Relaxed surfaces of SiBe7Zn24Te32 (P-43m)

Miller indices refer to the conventional cell with roughly a = 11.9 Å. A slab's termination, or an adsorbate's site, needn't be the most stable one. Unless it was free, the lattice is the bulk crystal's, which may come from another functional.

A (110) slab (14 Be, 2 Si, 64 Te and 48 Zn atoms), relaxed in r2SCAN with the first 63 atoms held:
128
Lattice="12.0629 0 0 0 17.0595 0 0 0 29.3177" pbc="T T F"
Zn 6.032 0 11.398
Te 4.616 2.238 11.42
Te 10.617 2.224 11.398
Be 0 4.265 11.395
Be 6.031 4.265 11.395
Te 4.616 6.292 11.37
Te 10.617 6.306 11.391
Zn 6.032 8.53 11.392
Te 4.616 10.768 11.37
Te 10.617 10.753 11.391
Be 0 12.795 11.395
Be 6.031 12.795 11.395
Te 4.616 14.821 11.42
Te 10.617 14.836 11.398
Zn 12.052 0 11.479
Te 7.447 4.24 13.422
Te 1.446 4.261 13.436
Te 1.631 8.53 13.353
Te 1.446 12.798 13.436
Te 7.447 12.82 13.422
Zn 3.018 2.131 13.529
Zn 9.045 2.13 13.528
Zn 3.075 6.347 13.493
Zn 8.988 6.363 13.477
Zn 3.075 10.712 13.493
Zn 8.988 10.696 13.477
Zn 3.018 14.928 13.529
Zn 9.045 14.929 13.528
Te 7.474 0 13.619
Te 7.472 8.53 13.615
Te 1.451 0 13.658
Be 0 0 15.66
Be 6.031 0 15.66
Te 4.589 2.041 15.66
Te 10.612 2.002 15.66
Zn 0.011 4.181 15.66
Zn 6.031 4.262 15.66
Te 10.431 6.223 15.66
Te 4.59 6.485 15.66
Si 0 8.53 15.66
Be 6.031 8.53 15.66
Te 4.59 10.575 15.66
Te 10.431 10.837 15.66
Zn 6.031 12.798 15.66
Zn 0.011 12.879 15.66
Te 4.589 15.019 15.66
Te 10.612 15.058 15.66
Te 1.451 0 17.662
Te 7.474 0 17.7
Te 7.472 8.53 17.705
Zn 3.018 2.131 17.79
Zn 9.045 2.13 17.791
Zn 3.075 6.347 17.826
Zn 8.988 6.363 17.842
Zn 3.075 10.712 17.826
Zn 8.988 10.696 17.842
Zn 3.018 14.928 17.79
Zn 9.045 14.929 17.791
Te 7.447 4.24 17.898
Te 1.446 4.261 17.883
Te 1.446 12.798 17.883
Te 7.447 12.82 17.898
Te 1.631 8.53 17.967
Si 0.267 0 6.904
Te 4.499 2.007 7.011
Te 10.549 2.037 6.99
Te 4.526 6.516 6.99
Te 10.523 6.519 6.978
Te 4.526 10.544 6.99
Te 10.523 10.54 6.978
Te 10.549 15.023 6.99
Te 4.499 15.053 7.011
Zn 11.658 4.291 7.645
Zn 11.658 12.769 7.645
Be 5.626 0 7.725
Zn 5.612 4.258 7.676
Be 5.637 8.53 7.715
Be 11.65 8.53 7.668
Zn 5.612 12.801 7.676
Te 1.473 8.53 9.132
Te 7.514 0 9.209
Zn 3.085 2.115 9.236
Zn 9.12 2.119 9.197
Zn 3.062 6.391 9.185
Zn 9.091 6.387 9.193
Te 7.514 8.53 9.212
Zn 3.062 10.669 9.185
Zn 9.091 10.672 9.193
Zn 3.085 14.944 9.236
Zn 9.12 14.941 9.197
Te 1.477 0 9.315
Te 1.49 4.257 9.408
Te 7.53 4.251 9.407
Te 1.49 12.802 9.408
Te 7.53 12.809 9.407
Zn 12.056 8.53 11.32
Te 4.61 2.203 19.91
Te 10.665 2.216 19.88
Be 0.004 4.27 19.934
Te 4.657 6.289 19.941
Te 10.665 6.327 19.899
Te 10.665 10.732 19.899
Te 4.657 10.771 19.941
Be 0.004 12.79 19.934
Te 10.665 14.843 19.88
Te 4.61 14.857 19.91
Zn 0.09 0 19.961
Zn 6.108 0 20
Be 6.041 4.233 19.969
Zn 6.112 8.53 20.009
Be 6.041 12.826 19.969
Zn 0.1 8.53 20.148
Zn 2.579 2.163 21.495
Zn 8.656 2.159 21.49
Zn 2.613 6.375 21.521
Zn 8.639 6.355 21.497
Zn 2.613 10.685 21.521
Zn 8.639 10.704 21.497
Zn 2.579 14.897 21.495
Zn 8.656 14.9 21.49
Te 7.283 4.248 22.077
Te 1.218 4.274 22.054
Te 1.218 12.786 22.054
Te 7.283 12.811 22.077
Te 1.411 0 22.24
Te 7.489 0 22.242
Te 7.493 8.53 22.252
Te 1.493 8.53 22.383

A (110) slab (14 Be, 2 Si, 64 Te and 48 Zn atoms), relaxed in r2SCAN with the first 64 atoms held:
128
Lattice="12.0629 0 0 0 17.0595 0 0 0 29.446" pbc="T T F"
Si 0 0 11.479
Be 6.031 0 11.479
Te 4.59 2.045 11.479
Te 10.431 2.307 11.479
Zn 0.011 4.349 11.479
Zn 6.031 4.268 11.479
Te 4.589 6.489 11.479
Te 10.612 6.528 11.479
Be 0 8.53 11.479
Be 6.031 8.53 11.479
Te 10.612 10.532 11.479
Te 4.589 10.57 11.479
Zn 0.011 12.711 11.479
Zn 6.031 12.792 11.479
Te 10.431 14.752 11.479
Te 4.59 15.015 11.479
Te 7.472 0 13.524
Te 1.451 8.53 13.481
Te 7.474 8.53 13.52
Zn 3.075 2.182 13.646
Zn 3.018 6.398 13.609
Zn 9.045 6.399 13.61
Zn 3.018 10.661 13.609
Zn 9.045 10.66 13.61
Zn 3.075 14.877 13.646
Zn 8.988 2.167 13.661
Te 1.446 4.268 13.703
Te 7.447 4.29 13.717
Te 1.446 12.791 13.703
Te 7.447 12.77 13.717
Zn 8.988 14.893 13.661
Te 1.631 0 13.786
Zn 6.032 0 15.747
Te 10.617 2.224 15.747
Be 0 4.265 15.744
Be 6.031 4.265 15.744
Te 4.616 6.292 15.719
Te 10.617 6.306 15.74
Zn 6.032 8.53 15.741
Zn 12.052 8.53 15.66
Te 4.616 10.768 15.719
Te 10.617 10.753 15.74
Be 0 12.795 15.744
Be 6.031 12.795 15.744
Te 10.617 14.836 15.747
Zn 12.052 0 15.828
Te 4.616 2.238 15.769
Te 4.616 14.821 15.769
Te 1.631 8.53 17.702
Te 7.447 4.24 17.771
Te 1.446 4.261 17.785
Zn 3.075 6.347 17.842
Zn 8.988 6.363 17.826
Zn 3.075 10.712 17.842
Zn 8.988 10.696 17.826
Te 1.446 12.798 17.785
Te 7.447 12.82 17.771
Zn 3.018 2.131 17.878
Zn 9.045 2.13 17.877
Zn 3.018 14.928 17.878
Zn 9.045 14.929 17.877
Te 1.451 0 18.007
Te 7.474 0 17.968
Te 7.472 8.53 17.964
Te 4.597 2.285 6.989
Te 4.474 6.298 7.045
Te 4.474 10.762 7.045
Te 4.597 14.774 6.989
Te 10.541 2.262 7.084
Te 10.548 6.272 7.085
Te 10.548 10.787 7.085
Te 10.541 14.797 7.084
Zn 5.637 0 7.702
Zn 11.666 0 7.674
Be 5.635 4.313 7.736
Zn 5.591 8.53 7.735
Be 5.635 12.747 7.736
Be 11.67 4.265 7.81
Zn 11.642 8.53 7.75
Be 11.67 12.794 7.81
Te 1.702 0 9.159
Zn 3.17 2.184 9.203
Zn 9.023 2.176 9.231
Zn 3.17 14.875 9.203
Zn 9.023 14.883 9.231
Te 1.494 4.258 9.297
Te 7.463 4.31 9.27
Zn 3.067 6.406 9.277
Zn 9.092 6.411 9.281
Zn 9.092 10.649 9.281
Zn 3.067 10.653 9.277
Te 7.463 12.75 9.27
Te 1.494 12.801 9.297
Te 7.514 0 9.489
Te 1.486 8.53 9.489
Te 7.501 8.53 9.48
Te 10.67 6.465 19.913
Te 10.67 10.595 19.913
Be 6.019 0 20.026
Te 4.606 2.056 19.998
Te 10.677 2.063 19.979
Te 4.57 6.503 19.997
Be 6.005 8.53 19.999
Te 4.57 10.556 19.997
Te 4.606 15.003 19.998
Te 10.677 14.996 19.979
Be 0.02 0 20.059
Zn 0.147 4.261 20.108
Zn 6.06 4.297 20.076
Si 0.351 8.53 20.143
Zn 0.147 12.799 20.108
Zn 6.06 12.763 20.076
Zn 8.636 6.464 21.539
Zn 8.636 10.595 21.539
Zn 2.574 2.142 21.613
Zn 8.637 2.098 21.553
Zn 2.574 14.917 21.613
Zn 8.637 14.962 21.553
Zn 2.867 6.594 22.02
Zn 2.867 10.466 22.02
Te 7.264 0 22.13
Te 7.247 8.53 22.121
Te 1.237 0 22.178
Te 7.502 4.285 22.281
Te 1.485 4.367 22.331
Te 1.485 12.693 22.331
Te 7.502 12.775 22.281
Te 2.518 8.53 23.574
